Relaxed surfaces of NiMnO3 (R-3)

Miller indices refer to the conventional cell with roughly a = 4.9 Å, c = 13.5 Å. A slab's termination, or an adsorbate's site, needn't be the most stable one. Unless it was free, the lattice is the bulk crystal's, which may come from another functional.

A (0001) slab (6 Mn, 6 Ni and 18 O atoms, net moment 6 μB), relaxed in r2SCAN+rVV10:
30
Lattice="4.8713 0 0 -2.4357 4.2187 0 0 0 27.1727" pbc="T T F"
Ni 0 0 7.551
O 1.772 0.033 8.028
O 3.957 1.518 8.028
O 1.578 2.668 8.028
Mn 0 2.812 8.996
Mn 2.436 1.406 9.159
O 0.826 1.543 10.148
O -1.512 2.732 10.148
O 0.686 4.162 10.148
Ni 0 0 11.051
Ni 0 2.812 11.642
O 1.491 0.069 12.528
O 4.066 1.257 12.528
O 1.75 2.893 12.528
Mn 2.436 1.406 13.432
Mn 0 0 13.741
O 3.241 0.149 14.644
O 0.945 1.337 14.644
O 3.121 2.732 14.644
Ni 0 2.812 15.531
Ni 2.436 1.406 16.122
O -0.686 1.463 17.025
O 1.512 2.893 17.025
O -0.826 4.082 17.025
Mn 0 0 18.014
Mn 0 2.812 18.176
O 0.664 1.373 19.144
O -1.578 2.957 19.144
O 0.914 4.107 19.144
Ni 2.436 1.406 19.621

A (0001) slab (10 Mn, 10 Ni and 30 O atoms, net moment 10 μB), relaxed in r2SCAN+rVV10 with the first 20 atoms held:
50
Lattice="4.8713 0 0 -2.4357 4.2187 0 0 0 36.1554" pbc="T T F"
Mn 0 0 13.738
O 3.243 0.15 14.646
O 0.944 1.335 14.646
O 3.12 2.734 14.646
Ni 0 2.812 15.541
Ni 2.436 1.406 16.123
O -0.684 1.485 17.018
O 1.492 2.884 17.018
O -0.807 4.069 17.018
Mn 0 0 17.926
Mn 0 2.812 18.229
O 0.684 1.327 19.137
O -1.628 2.962 19.137
O 0.944 4.148 19.137
Ni 2.436 1.406 20.033
Ni 0 0 20.614
O 1.751 0.079 21.509
O 3.927 1.477 21.509
O 1.628 2.663 21.509
Mn 0 2.812 22.418
Ni 0 0 7.552
O 1.772 0.033 8.027
O 3.957 1.519 8.027
O 1.578 2.667 8.027
Mn 0 2.812 8.996
Mn 2.436 1.406 9.158
O 0.826 1.543 10.147
O -1.512 2.732 10.147
O 0.686 4.163 10.147
Ni 0 0 11.05
Ni 0 2.812 11.641
O 1.492 0.069 12.528
O 4.065 1.257 12.528
O 1.75 2.892 12.528
Mn 2.436 1.406 13.433
Mn 2.436 1.406 22.722
O 0.806 1.555 23.627
O -1.492 2.743 23.627
O 0.686 4.139 23.627
Ni 0 0 24.514
Ni 0 2.812 25.105
O 1.512 0.081 26.008
O 4.045 1.269 26.008
O 1.749 2.869 26.008
Mn 2.436 1.406 26.997
Mn 0 0 27.16
O 3.293 0.145 28.128
O 0.915 1.294 28.128
O 3.099 2.78 28.128
Ni 0 2.812 28.604
